Relaxed point defects in AgGaTeS (Cc)

Each is one defect in a periodic cell, named by the atoms that it adds and removes. Nearby atoms may have rearranged, and its site needn't be the most stable one. Unless it was free, the lattice is the bulk crystal's, which may come from another functional.

As in place of one S atom (Ag12AsGa12S11Te12, charge +1), relaxed in r2SCAN+rVV10:
48
Lattice="4.0274 8.545 -5.5661 -4.0274 8.545 5.5661 8.7504 -4.2725 5.5772" pbc="T T T"
Te 4.414 7.393 -4.159
Ga 2.377 11.89 -2.766
Ga 6.604 7.582 -2.739
S 2.177 5.206 -1.46
Te 6.653 5.369 -1.391
S 6.448 9.367 -1.272
Te 2.376 9.679 -1.337
S 2.125 13.722 -1.343
Ga 0.321 5.166 -0.08
Ag 0.073 1.209 -0.019
Ag 4.239 5.589 -0.043
Ga 0.284 13.725 0.027
Ga 8.819 5.25 0.057
Ga 4.563 9.482 0.067
Te 0.321 7.423 1.338
Te 4.618 3.17 1.355
As 0.351 3.317 1.448
S 8.665 3.399 1.422
S 4.382 7.629 1.429
Te 4.633 11.715 1.403
S 0.153 11.897 1.416
Te 8.875 7.428 1.467
Ga -1.719 11.911 2.742
Ag 10.759 3.076 2.794
Ga 6.809 3.334 2.785
Ag -2.01 7.253 2.801
Ag 6.45 7.266 2.817
Ga 2.516 7.577 2.768
Ag 2.245 11.495 2.796
Ga 6.804 11.904 2.846
Ag 6.467 -1.286 2.851
Ag 2.355 2.889 2.922
Te -1.623 9.679 4.141
Te 6.844 1.147 4.169
S 6.599 5.16 4.201
Te 2.554 5.357 4.168
S 2.389 9.396 4.197
Te 6.847 9.682 4.198
S 6.67 13.74 4.272
Ag 8.692 5.561 5.538
Ga 4.765 5.204 5.597
Ag 0.174 5.592 5.576
Ga 0.568 9.477 5.595
Ag 4.459 9.861 5.584
Ag 4.518 1.299 5.658
S 4.63 3.402 7.035
Te 4.806 7.426 6.957
S 0.389 7.652 6.994

As in place of one S atom (Ag12AsGa12S11Te12, charge +3), relaxed in r2SCAN+rVV10:
48
Lattice="4.0274 8.545 -5.5661 -4.0274 8.545 5.5661 8.7504 -4.2725 5.5772" pbc="T T T"
Te 4.346 7.478 -4.059
Ga 6.59 7.601 -2.714
Ga 2.507 11.973 -2.161
S 2.078 5.145 -1.405
S 6.382 9.42 -1.309
Te 6.675 5.449 -1.247
Te 2.278 9.58 -1.198
S 2.171 13.911 -1.109
Ga 0.18 5.294 -0.095
Ag 4.131 5.587 -0.069
Ag 0.041 1.177 -0.046
Ga 8.951 5.188 -0.002
Ga 4.555 9.453 0.102
Ga 0.25 13.809 0.157
Te 4.566 3.209 1.292
As -0.369 3.286 1.285
Te 9.511 7.46 1.324
S 8.678 3.366 1.392
Te 0.333 7.458 1.362
S 4.405 7.59 1.434
Te 4.592 11.669 1.438
S 0.16 11.964 1.518
Ga 6.775 3.395 2.696
Ga 6.861 11.825 2.711
Ag 6.566 -1.359 2.784
Ag 10.701 2.983 2.819
Ag 6.496 7.272 2.799
Ga 2.548 7.619 2.808
Ga -1.767 11.837 2.774
Ag 2.321 2.938 2.893
Ag 2.252 11.579 2.929
Te 6.781 1.161 4.018
S 6.677 5.182 4.137
Te 2.517 5.382 4.145
Te 6.971 9.617 4.097
S 6.725 13.629 4.135
S 2.403 9.419 4.228
Te -1.637 9.627 4.165
Ga 4.785 5.197 5.494
Ag 4.579 9.854 5.481
Ag 4.472 1.177 5.56
Ga 0.549 9.469 5.591
Ag 8.598 5.634 5.704
Ag 0.303 5.598 5.77
S 4.662 3.349 6.877
Te 4.84 7.415 6.871
S 0.396 7.716 7.09
Ag 6.683 2.957 8.331

As in place of one S atom (Ag12AsGa12S11Te12, charge +2, atomic moments summing to 0.7 μB), relaxed in r2SCAN+rVV10:
48
Lattice="4.0274 8.545 -5.5661 -4.0274 8.545 5.5661 8.7504 -4.2725 5.5772" pbc="T T T"
Te 4.352 7.448 -4.036
Ga 6.598 7.598 -2.707
Ga 2.54 11.944 -2.169
S 2.056 5.146 -1.385
Te 6.69 5.463 -1.25
S 6.379 9.413 -1.294
Te 2.304 9.579 -1.187
S 2.165 13.884 -1.118
Ga 0.149 5.291 -0.078
Ag 4.134 5.612 -0.078
Ag 0.07 1.139 -0.034
Ga 8.956 5.202 0.005
Ga 4.566 9.451 0.13
Ga 0.255 13.799 0.164
As -0.417 3.264 1.242
Te 4.554 3.207 1.276
Te 9.521 7.478 1.308
S 8.677 3.379 1.378
Te 0.321 7.449 1.375
S 4.414 7.59 1.454
Te 4.6 11.673 1.454
S 0.144 11.953 1.52
Ga 6.762 3.386 2.665
Ga 6.862 11.847 2.725
Ag 6.544 -1.362 2.773
Ag 10.685 2.986 2.825
Ag 6.495 7.285 2.838
Ga 2.537 7.614 2.803
Ga -1.777 11.846 2.796
Ag 2.346 2.929 2.908
Ag 2.24 11.596 2.926
Te 6.799 1.178 3.981
S 6.67 5.167 4.129
Te 2.529 5.384 4.139
Te 6.97 9.637 4.106
S 2.402 9.422 4.222
Te -1.631 9.622 4.152
S 6.732 13.644 4.151
Ag 4.498 1.226 5.511
Ga 4.786 5.205 5.496
Ag 4.573 9.842 5.495
Ga 0.548 9.475 5.585
Ag 0.307 5.596 5.746
Ag 8.605 5.63 5.679
S 4.655 3.358 6.885
Te 4.843 7.405 6.882
S 0.386 7.714 7.068
Ag 6.67 2.944 8.337

As in place of one S atom (Ag24AsGa24S23Te24, charge -1), relaxed in r2SCAN+rVV10:
96
Lattice="0.4638 -8.545 11.1396 0.4638 8.545 11.1396 -13.0097 0 -5.5809" pbc="T T T"
Ga -10.481 -0.944 -2.779
S -10.61 0.822 -1.3
Ga -12.523 0.934 -0.014
Ga -3.967 0.976 0.02
Ag -8.515 1.329 0.028
Te -8.141 -1.114 1.376
S -12.667 -0.881 1.408
S -4.113 -0.874 1.416
Te -12.431 3.149 1.37
S -8.383 3.412 1.422
Ga -10.206 -5.188 2.798
Ag -2.02 -1.262 2.82
Ag -10.558 -1.232 2.75
Ga -5.958 -0.953 2.798
Ag -6.306 2.953 2.803
Ga -10.243 3.341 2.78
S -10.363 -3.326 4.125
S -1.87 -3.378 4.197
Te -5.915 -3.155 4.177
S -6.144 0.869 4.213
Te -10.186 1.143 4.167
Te -1.708 1.133 4.197
S -10.401 5.159 4.201
Ga -12.168 -3.401 5.604
Ga -3.715 -3.315 5.585
Ag -8.318 -2.975 5.572
Ag 0.21 -2.976 5.596
Ga -7.996 0.933 5.584
Ag -4.072 1.302 5.611
Ga -12.247 5.223 5.592
Ga -3.743 5.218 5.578
Ag -8.313 5.576 5.585
Te -12.188 -1.113 6.919
Te -12.198 7.44 6.929
Te -7.912 -5.381 6.958
As -12.243 -5.328 6.973
S -3.856 -5.149 6.982
Te -3.699 -1.123 6.971
S -8.161 -0.89 6.992
Te -7.938 3.147 6.958
S -12.411 3.381 6.979
S -3.903 3.398 7
S -8.161 7.67 6.984
Ga -5.715 -5.216 8.348
Ag -1.783 -5.513 8.406
Ag -6.08 -1.313 8.38
Ga -10.032 -0.959 8.356
Ga -1.499 -0.963 8.38
Ag -10.328 2.957 8.371
Ag -1.803 2.977 8.37
Ga -5.746 3.326 8.375
Ag -6.081 7.249 8.377
Ag -10.229 -5.622 8.461
S -1.698 -7.671 9.716
Te -5.693 -7.419 9.729
Te -5.685 1.117 9.745
Te -9.951 5.384 9.731
Te -1.429 5.394 9.742
S -5.879 -3.4 9.776
Te -9.93 -3.15 9.759
Te -1.388 -3.121 9.776
S -10.162 0.871 9.778
S -1.649 0.888 9.769
S -5.901 5.157 9.776
Ag 0.371 -7.292 11.049
Ga -7.735 -3.309 11.147
Ga -7.753 5.222 11.147
Ag -3.776 -3.006 11.166
Ga -3.486 0.938 11.159
Ga -12.014 0.956 11.152
Ag -8.077 1.29 11.153
Ag 0.433 1.291 11.166
Ag -3.811 5.581 11.158
Te -7.686 -1.115 12.539
S -12.194 -0.884 12.544
Te -11.947 3.154 12.533
Te -3.444 3.153 12.531
S -7.904 3.387 12.537
Te -3.462 -5.4 12.569
S -3.643 -0.891 12.564
Ga -1.171 -5.204 13.895
Ag -10.099 -1.304 13.919
Ag -1.539 -1.333 13.945
Ga -5.494 -0.944 13.945
Ag -5.832 2.97 13.944
Ga -1.247 3.33 13.944
Te -5.472 -3.159 15.307
Te -9.691 1.124 15.269
Te -1.19 1.115 15.304
S -1.443 -3.404 15.369
S -5.656 0.885 15.353
Ag 0.663 -2.978 16.712
Ga -7.526 0.957 16.713
Ag -3.565 1.312 16.721
Te -3.248 -1.122 18.088
Ga -1.053 -0.957 19.481

As in place of one S atom (Ag24AsGa24S23Te24, atomic moments summing to 0.6 μB), relaxed in r2SCAN+rVV10:
96
Lattice="0.4638 -8.545 11.1396 0.4638 8.545 11.1396 -13.0097 0 -5.5809" pbc="T T T"
Ga -10.454 -0.967 -2.764
S -10.61 0.82 -1.303
Ga -12.517 0.936 0.008
Ga -3.952 0.97 0.04
Ag -8.505 1.315 0.03
Te -8.136 -1.118 1.376
S -12.661 -0.887 1.412
S -4.101 -0.879 1.424
Te -12.423 3.153 1.38
S -8.377 3.4 1.425
Ag -10.548 -1.227 2.747
Ga -10.21 -5.175 2.767
Ag -2.024 -1.27 2.84
Ga -5.952 -0.956 2.8
Ag -6.296 2.964 2.811
Ga -10.235 3.331 2.794
S -10.352 -3.325 4.115
S -1.864 -3.387 4.204
Te -5.908 -3.158 4.178
S -6.133 0.872 4.205
Te -10.184 1.134 4.176
Te -1.699 1.125 4.209
S -10.394 5.159 4.205
Ag -12.519 -7.34 5.521
Ga -12.172 -3.35 5.556
Ga -3.71 -3.319 5.585
Ag -8.311 -2.973 5.562
Ag 0.214 -2.974 5.595
Ga -7.984 0.934 5.578
Ag -4.069 1.3 5.611
Ga -12.242 5.206 5.59
Ga -3.725 5.231 5.602
Ag -8.305 5.566 5.589
Te -12.208 -1.111 6.911
Te -7.904 -5.381 6.953
As -12.232 -5.269 6.991
S -3.859 -5.157 6.981
Te -3.694 -1.128 6.972
S -8.155 -0.894 6.981
Te -7.932 3.141 6.957
S -12.401 3.376 6.985
S -3.891 3.397 6.999
Te -12.187 7.401 6.973
S -8.145 7.658 6.991
Ga -10.036 -0.945 8.315
Ag -1.793 -5.538 8.4
Ga -5.704 -5.218 8.362
Ag -6.078 -1.31 8.375
Ga -1.495 -0.956 8.375
Ag -10.316 2.943 8.371
Ag -1.801 2.979 8.378
Ga -5.739 3.325 8.372
Ag -6.062 7.249 8.383
Ag -10.203 -5.622 8.487
Te -5.674 -7.419 9.741
Te -9.972 -3.151 9.733
Te -5.68 1.113 9.737
Te -9.943 5.367 9.743
Te -1.42 5.402 9.748
S -1.636 -7.643 9.788
S -5.89 -3.396 9.779
Te -1.401 -3.136 9.762
S -10.162 0.851 9.771
S -1.644 0.885 9.769
S -5.89 5.155 9.774
Ga -7.749 -3.335 11.14
Ga -12.014 0.95 11.143
Ag -8.073 1.297 11.132
Ga -7.741 5.217 11.145
Ag -3.789 -3.007 11.168
Ga -3.487 0.941 11.152
Ag 0.433 1.299 11.16
Ag -3.804 5.58 11.162
Te -7.707 -1.122 12.521
Te -11.957 3.149 12.526
Te -3.437 3.151 12.526
S -7.894 3.38 12.538
Te -3.438 -5.392 12.57
S -12.175 -0.875 12.555
S -3.652 -0.893 12.554
Ga -1.193 -5.21 13.944
Ag -10.092 -1.299 13.939
Ag -1.557 -1.323 13.941
Ga -5.497 -0.956 13.936
Ag -5.818 2.973 13.947
Ga -1.244 3.329 13.94
Te -5.457 -3.154 15.318
S -5.663 0.877 15.342
Te -9.672 1.137 15.27
Te -1.19 1.112 15.3
S -1.429 -3.386 15.373
Ag 0.652 -2.964 16.74
Ga -7.504 0.944 16.731
Ag -3.569 1.306 16.713
Te -3.215 -1.102 18.111
Ga -1.015 -0.934 19.516

Sb in place of one Te atom (Ag24Ga24S24SbTe23, charge -1), relaxed in r2SCAN+rVV10:
96
Lattice="0.4638 -8.545 11.1396 0.4638 8.545 11.1396 -13.0097 0 -5.5809" pbc="T T T"
Ga -10.458 -0.915 -2.773
S -10.607 0.874 -1.347
Ga -12.572 0.917 -0.066
Ga -3.951 0.973 0.029
Ag -8.522 1.31 0.01
Te -8.155 -1.109 1.395
S -12.607 -0.878 1.442
S -4.126 -0.895 1.383
Te -12.397 3.129 1.364
S -8.348 3.391 1.421
Ga -10.223 -5.222 2.797
Ag -10.53 -1.293 2.814
Ag -2.036 -1.259 2.828
Ga -5.947 -0.929 2.793
Ag -6.248 2.959 2.795
Ga -10.227 3.338 2.765
S -10.367 -3.391 4.196
S -1.865 -3.385 4.198
Te -5.9 -3.139 4.172
S -6.121 0.881 4.224
Sb -1.743 1.039 4.181
Te -10.176 1.134 4.167
S -10.358 5.153 4.195
Ga -12.222 -3.33 5.573
Ga -3.704 -3.304 5.595
Ag -8.285 -2.969 5.585
Ag 0.206 -2.944 5.602
Ga -7.985 0.942 5.571
Ag -4.002 1.357 5.57
Ga -12.21 5.238 5.57
Ga -3.687 5.212 5.575
Ag -8.284 5.574 5.587
Te -12.181 -1.112 6.945
Te -7.933 -5.39 6.962
S -3.881 -5.152 6.985
S -12.391 -5.134 6.968
Te -3.672 -1.11 6.978
S -8.143 -0.882 6.991
Te -7.93 3.149 6.959
S -12.4 3.402 6.978
S -3.891 3.414 7.019
Te -12.189 7.425 6.958
S -8.141 7.665 6.983
Ag -10.338 -5.602 8.373
Ag -1.797 -5.568 8.384
Ga -5.733 -5.219 8.365
Ag -6.055 -1.298 8.377
Ga -9.996 -0.953 8.365
Ga -1.456 -0.949 8.36
Ag -10.315 2.977 8.372
Ag -1.77 2.969 8.356
Ga -5.741 3.349 8.376
Ag -6.055 7.251 8.372
Te -5.676 -7.423 9.734
Te -9.95 -3.159 9.741
Te -5.68 1.132 9.74
Te -9.95 5.404 9.734
Te -1.405 5.393 9.74
S -1.633 -7.66 9.78
S -5.898 -3.39 9.772
Te -1.415 -3.145 9.751
S -10.156 0.881 9.774
S -1.633 0.882 9.776
S -5.914 5.168 9.786
Ga -7.749 -3.336 11.146
Ga -3.482 0.952 11.149
Ag -3.802 5.563 11.132
Ag 0.444 -7.237 11.18
Ag -3.807 -2.973 11.158
Ga -12.009 0.946 11.153
Ag -8.065 1.302 11.154
Ag 0.451 1.31 11.16
Ga -7.764 5.231 11.157
Te -3.413 -5.371 12.526
Te -7.692 -1.122 12.523
S -12.172 -0.89 12.546
Te -11.955 3.158 12.521
Te -3.436 3.154 12.533
S -3.652 -0.877 12.556
S -7.91 3.392 12.557
Ag -10.084 -1.306 13.933
Ag -1.564 -1.309 13.941
Ga -5.499 -0.952 13.941
Ga -1.236 3.333 13.944
Ga -1.203 -5.326 14.004
Ag -5.824 2.984 13.951
S -1.404 -3.389 15.325
Te -5.437 -3.155 15.315
S -5.66 0.884 15.343
Te -9.713 1.114 15.309
Te -1.187 1.116 15.305
Ag 0.661 -3.005 16.74
Ga -7.514 0.948 16.72
Ag -3.568 1.299 16.727
Te -3.205 -1.123 18.1
Ga -1.011 -0.94 19.513

Sb in place of one Te atom (Ag24Ga24S24SbTe23, charge +1), relaxed in r2SCAN+rVV10:
96
Lattice="0.4638 -8.545 11.1396 0.4638 8.545 11.1396 -13.0097 0 -5.5809" pbc="T T T"
Te -12.662 -0.995 -4.138
Ga -10.411 -0.9 -2.728
S -10.566 0.924 -1.343
Ga -12.458 0.899 -0.02
Ga -3.955 0.986 0.007
Ag -8.491 1.339 0.05
Te -8.145 -1.109 1.375
S -12.558 -0.9 1.447
S -4.134 -0.866 1.401
Te -12.431 3.131 1.367
S -8.367 3.434 1.442
Ag -2.054 -1.324 2.742
Ga -10.217 -5.196 2.79
Ag -10.484 -1.301 2.845
Ga -5.975 -0.943 2.806
Ag -6.265 2.976 2.798
Ga -10.241 3.369 2.796
S -10.372 -3.396 4.23
S -1.846 -3.38 4.19
Te -5.903 -3.147 4.173
S -6.14 0.885 4.212
Sb -1.668 0.944 4.155
Te -10.167 1.152 4.162
S -10.418 5.202 4.238
Ag -12.534 -7.161 5.511
Ga -12.23 -3.325 5.604
Ga -3.705 -3.324 5.563
Ag -8.28 -2.963 5.599
Ag 0.233 -2.964 5.602
Ga -7.991 0.965 5.594
Ag -4.011 1.23 5.564
Ag -12.53 1.322 5.594
Ga -12.285 5.243 5.607
Ga -3.704 5.246 5.556
Ag -8.292 5.577 5.573
S -3.832 3.356 6.91
Te -7.925 -5.383 6.961
S -12.413 -5.156 7.007
S -3.86 -5.128 6.989
Te -12.177 -1.105 6.958
Te -3.6 -1.105 6.976
S -8.128 -0.87 6.99
Te -7.907 3.174 6.96
S -12.392 3.415 7
S -8.153 7.669 6.973
Ga -5.691 3.312 8.336
Ag -10.317 -5.551 8.365
Ag -1.779 -5.565 8.382
Ga -5.725 -5.202 8.354
Ag -6.023 -1.27 8.354
Ga -9.982 -0.937 8.367
Ga -1.376 -0.934 8.408
Ag -10.297 2.979 8.372
Ag -1.783 2.993 8.388
Ag -6.072 7.256 8.372
Te -5.68 -7.409 9.728
Te -9.929 -3.144 9.742
Te -5.663 1.13 9.744
Te -9.927 5.411 9.73
Te -1.43 5.414 9.737
S -1.63 -7.654 9.781
S -5.874 -3.365 9.75
Te -1.409 -3.149 9.756
S -10.134 0.895 9.769
S -1.606 0.905 9.789
S -5.859 5.151 9.751
Ga -7.729 -3.304 11.142
Ga -11.987 0.962 11.143
Ga -7.721 5.226 11.136
Ag -3.797 -2.95 11.155
Ga -3.463 0.95 11.158
Ag -8.05 1.313 11.152
Ag -3.79 5.581 11.158
Te -3.427 -5.366 12.53
Te -7.682 -1.1 12.529
S -12.161 -0.875 12.54
Te -11.948 3.167 12.525
Te -3.427 3.166 12.526
S -3.635 -0.872 12.564
S -7.9 3.404 12.551
Ag -10.072 -1.286 13.924
Ag -1.553 -1.318 13.947
Ga -5.489 -0.925 13.937
Ag -5.815 2.983 13.933
Ga -1.237 3.31 13.943
Ga -1.242 -5.286 14.011
Te -5.447 -3.139 15.302
S -5.651 0.902 15.347
Te -9.689 1.122 15.288
Te -1.18 1.11 15.318
S -1.384 -3.402 15.351
Ag 0.697 -2.983 16.746
Ga -7.503 0.963 16.718
Ag -3.561 1.321 16.727
Te -3.212 -1.111 18.106
Ga -1.005 -0.918 19.493

Sb in place of one Te atom (Ag24Ga24S24SbTe23, atomic moments summing to 0.6 μB), relaxed in r2SCAN+rVV10:
96
Lattice="0.4638 -8.545 11.1396 0.4638 8.545 11.1396 -13.0097 0 -5.5809" pbc="T T T"
Ga -10.437 -0.912 -2.75
S -10.586 0.896 -1.344
Ga -12.499 0.913 -0.032
Ga -3.959 0.983 0.019
Ag -8.507 1.325 0.039
Te -8.159 -1.115 1.383
S -12.586 -0.887 1.444
S -4.138 -0.873 1.399
Te -12.412 3.136 1.365
S -8.371 3.416 1.436
Ga -10.222 -5.207 2.794
Ag -10.514 -1.299 2.833
Ag -2.063 -1.306 2.788
Ga -5.974 -0.942 2.8
Ag -6.266 2.98 2.793
Ga -10.241 3.354 2.793
S -10.379 -3.394 4.218
S -1.859 -3.387 4.21
Te -5.909 -3.143 4.179
S -6.142 0.888 4.203
Sb -1.695 1.02 4.164
Te -10.177 1.141 4.166
S -10.401 5.181 4.224
Ga -12.235 -3.323 5.591
Ga -3.714 -3.312 5.585
Ag -8.291 -2.965 5.595
Ag 0.221 -2.957 5.607
Ga -7.991 0.954 5.582
Ag -4.037 1.26 5.582
Ga -12.264 5.246 5.591
Ga -3.707 5.238 5.571
Ag -8.295 5.576 5.581
Te -7.934 -5.384 6.964
S -12.406 -5.139 6.996
S -3.879 -5.137 6.993
Te -12.184 -1.106 6.956
Te -3.644 -1.115 6.991
S -8.139 -0.873 6.989
Te -7.918 3.16 6.958
S -12.398 3.412 6.99
S -3.86 3.376 6.951
Te -12.203 7.482 6.988
S -8.151 7.668 6.979
Ag -10.328 -5.576 8.374
Ag -1.793 -5.567 8.383
Ga -5.738 -5.207 8.367
Ag -6.054 -1.285 8.378
Ga -9.991 -0.944 8.366
Ga -1.423 -0.941 8.386
Ag -10.307 2.978 8.372
Ag -1.775 2.976 8.365
Ga -5.714 3.32 8.352
Ag -6.069 7.255 8.376
Te -5.683 -7.414 9.737
Te -9.946 -3.148 9.741
Te -5.675 1.13 9.747
Te -9.942 5.406 9.733
Te -1.428 5.402 9.738
S -1.637 -7.656 9.784
S -5.897 -3.378 9.772
Te -1.418 -3.146 9.755
S -10.151 0.888 9.772
S -1.625 0.894 9.784
S -5.887 5.153 9.762
Ag 0.45 -7.199 11.15
Ga -7.75 -3.317 11.149
Ga -7.744 5.222 11.143
Ag -3.808 -2.955 11.155
Ga -12.003 0.956 11.15
Ga -3.477 0.958 11.158
Ag -8.063 1.306 11.153
Ag 0.46 1.317 11.171
Ag -3.804 5.575 11.15
Te -3.427 -5.362 12.529
Te -7.695 -1.109 12.53
S -12.169 -0.878 12.548
Te -11.955 3.162 12.526
Te -3.435 3.165 12.537
S -3.649 -0.87 12.561
S -7.906 3.396 12.554
Ag -10.083 -1.289 13.938
Ag -1.564 -1.306 13.945
Ga -5.501 -0.936 13.939
Ag -5.823 2.983 13.947
Ga -1.238 3.326 13.946
Ga -1.232 -5.27 13.998
S -1.402 -3.383 15.347
Te -5.448 -3.142 15.312
S -5.661 0.892 15.349
Te -9.709 1.128 15.306
Te -1.188 1.118 15.313
Ag 0.676 -2.986 16.744
Ga -7.515 0.959 16.72
Ag -3.569 1.315 16.729
Te -3.213 -1.111 18.108
Ga -1.01 -0.931 19.506

Bi in place of one Te atom (Ag12BiGa12S12Te11, charge +1), loosely relaxed in r2SCAN+rVV10:
48
Lattice="4.0274 8.545 -5.5661 -4.0274 8.545 5.5661 8.7504 -4.2725 5.5772" pbc="T T T"
Te 4.345 7.602 -4.126
Ga 6.595 7.647 -2.72
Ga 2.262 11.793 -2.641
S 2.188 5.1 -1.355
Te 6.603 5.406 -1.42
Bi 2.252 9.274 -1.436
S 6.459 9.464 -1.33
S 2.117 13.735 -1.33
Ga 0.302 5.211 -0.006
Ga 8.792 5.285 -0.007
Ag 4.253 5.626 0.036
Ga 4.576 9.406 0.01
Ga 0.262 13.87 0.032
Te 0.494 7.495 1.335
Te 4.624 11.673 1.321
Te 4.589 3.176 1.389
S 8.577 3.458 1.414
Te 8.901 7.484 1.362
S 0.191 11.997 1.408
S 0.098 3.457 1.492
S 4.531 7.635 1.519
Ag 10.645 2.655 2.536
Ag 6.465 -1.305 2.805
Ag 2.207 2.958 2.777
Ga 6.753 3.339 2.825
Ag -1.957 7.234 2.753
Ag 2.296 11.512 2.789
Ga -1.693 11.826 2.776
Ga 6.785 11.883 2.791
Ag 6.641 7.234 2.873
Ga 2.677 7.628 2.857
Te 6.868 1.128 4.17
Te 2.563 5.402 4.171
S 2.421 9.461 4.236
Te -1.632 9.633 4.17
Te 6.847 9.694 4.193
S 6.633 13.703 4.213
S 6.599 5.149 4.253
Ag 8.742 -2.807 5.518
Ag 4.502 1.374 5.596
Ga 4.729 5.241 5.608
Ag 0.19 5.585 5.589
Ga 0.557 9.504 5.604
Ag 4.504 9.883 5.631
Ag 8.591 5.604 5.716
S 4.644 3.429 7.024
Te 4.845 7.446 6.974
S 0.356 7.67 6.993

Bi in place of one Te atom (Ag12BiGa12S12Te11, atomic moments summing to 0.7 μB), relaxed in r2SCAN+rVV10:
48
Lattice="4.0274 8.545 -5.5661 -4.0274 8.545 5.5661 8.7504 -4.2725 5.5772" pbc="T T T"
Te 4.371 7.507 -4.162
Ga 6.586 7.629 -2.744
Ga 2.32 11.821 -2.696
S 2.184 5.123 -1.355
Te 6.627 5.399 -1.417
Bi 2.248 9.445 -1.427
S 6.451 9.438 -1.339
S 2.14 13.731 -1.347
Ga 0.312 5.232 0
Ga 8.809 5.281 0.012
Ag 4.269 5.602 0.031
Ga 4.54 9.422 -0.011
Ga 0.297 13.823 0.02
Te 4.644 11.67 1.348
Te 4.597 3.159 1.387
S 0.129 3.44 1.427
S 8.609 3.426 1.392
Te 0.409 7.449 1.381
Te 8.899 7.483 1.371
S 0.171 11.974 1.424
S 4.475 7.638 1.497
Ag 10.681 2.759 2.625
Ag 6.493 -1.306 2.789
Ag 2.197 2.932 2.77
Ga 6.783 3.331 2.8
Ag -1.998 7.238 2.772
Ag 6.585 7.231 2.829
Ga 2.603 7.595 2.823
Ag 2.286 11.506 2.778
Ga -1.7 11.848 2.789
Ga 6.799 11.885 2.802
Te 6.879 1.127 4.162
S 6.613 5.142 4.226
Te 2.578 5.377 4.168
S 2.398 9.434 4.213
Te -1.642 9.647 4.168
Te 6.87 9.682 4.183
S 6.645 13.71 4.217
Ag 8.747 -2.889 5.558
Ag 4.508 1.353 5.576
Ga 4.752 5.222 5.588
Ag 0.207 5.563 5.591
Ga 0.55 9.492 5.59
Ag 4.492 9.867 5.574
Ag 8.617 5.603 5.681
Te 4.857 7.436 6.95
S 4.642 3.416 7.011
S 0.369 7.662 6.989

Bi in place of one Te atom (Ag24BiGa24S24Te23, charge -1), relaxed in r2SCAN+rVV10:
96
Lattice="0.4638 -8.545 11.1396 0.4638 8.545 11.1396 -13.0097 0 -5.5809" pbc="T T T"
Ga -10.454 -0.912 -2.763
S -10.596 0.877 -1.342
Ga -12.566 0.898 -0.059
Ga -3.958 0.992 0.022
Ag -8.514 1.317 0.016
Te -8.163 -1.105 1.397
S -4.152 -0.881 1.373
Te -12.395 3.125 1.356
S -8.349 3.4 1.421
S -12.587 -0.888 1.467
Ag -2.055 -1.405 2.714
Ga -10.222 -5.226 2.8
Ag -10.513 -1.292 2.84
Ga -5.964 -0.931 2.798
Ag -6.25 2.971 2.791
Ga -10.231 3.344 2.763
S -10.357 -3.398 4.2
S -1.855 -3.41 4.216
Te -5.899 -3.142 4.171
S -6.148 0.887 4.217
Bi -1.819 0.955 4.173
Te -10.19 1.145 4.172
S -10.356 5.156 4.197
Ga -12.217 -3.322 5.568
Ga -3.707 -3.308 5.595
Ag -8.278 -2.965 5.591
Ag 0.211 -2.944 5.619
Ga -8.005 0.948 5.576
Ag -4.114 1.39 5.642
Ga -12.207 5.24 5.572
Ga -3.687 5.226 5.577
Ag -8.284 5.578 5.588
Te -12.181 -1.106 6.943
Te -7.939 -5.389 6.964
S -12.391 -5.12 6.963
S -3.885 -5.15 6.988
Te -3.662 -1.109 6.972
S -8.145 -0.875 6.994
Te -7.931 3.157 6.962
S -12.401 3.404 6.981
S -3.888 3.442 7.044
Te -12.182 7.434 6.953
S -8.143 7.667 6.985
Ag -10.348 -5.602 8.374
Ag -1.798 -5.565 8.384
Ga -5.74 -5.213 8.366
Ag -6.049 -1.29 8.369
Ga -10 -0.953 8.367
Ga -1.447 -0.954 8.364
Ag -10.317 2.976 8.375
Ag -1.756 2.969 8.36
Ga -5.748 3.358 8.385
Ag -6.06 7.251 8.375
Te -5.679 -7.419 9.728
Te -9.953 -3.157 9.741
Te -5.681 1.135 9.739
Te -9.955 5.403 9.736
Te -1.404 5.395 9.745
S -1.633 -7.658 9.784
S -5.905 -3.381 9.766
Te -1.417 -3.145 9.755
S -10.158 0.881 9.776
S -1.641 0.879 9.776
S -5.922 5.173 9.797
Ga -7.751 -3.329 11.146
Ag -3.8 5.564 11.132
Ag 0.444 -7.223 11.18
Ag -3.815 -2.961 11.152
Ga -12.009 0.943 11.157
Ga -3.487 0.956 11.151
Ag -8.065 1.303 11.152
Ag 0.44 1.314 11.162
Ga -7.774 5.234 11.163
Te -3.421 -5.355 12.52
Te -7.694 -1.115 12.524
Te -11.954 3.155 12.526
Te -3.434 3.158 12.537
S -12.172 -0.891 12.551
S -3.656 -0.872 12.556
S -7.911 3.392 12.557
Ag -10.084 -1.304 13.936
Ag -1.566 -1.306 13.934
Ga -5.503 -0.947 13.942
Ag -5.824 2.984 13.949
Ga -1.234 3.318 13.949
Ga -1.2 -5.322 14.005
S -1.407 -3.379 15.327
Te -5.437 -3.149 15.318
S -5.661 0.888 15.346
Te -9.712 1.114 15.312
Te -1.188 1.105 15.313
Ag 0.659 -3.005 16.741
Ga -7.515 0.951 16.723
Ag -3.569 1.303 16.73
Te -3.209 -1.113 18.109
Ga -1.011 -0.938 19.517
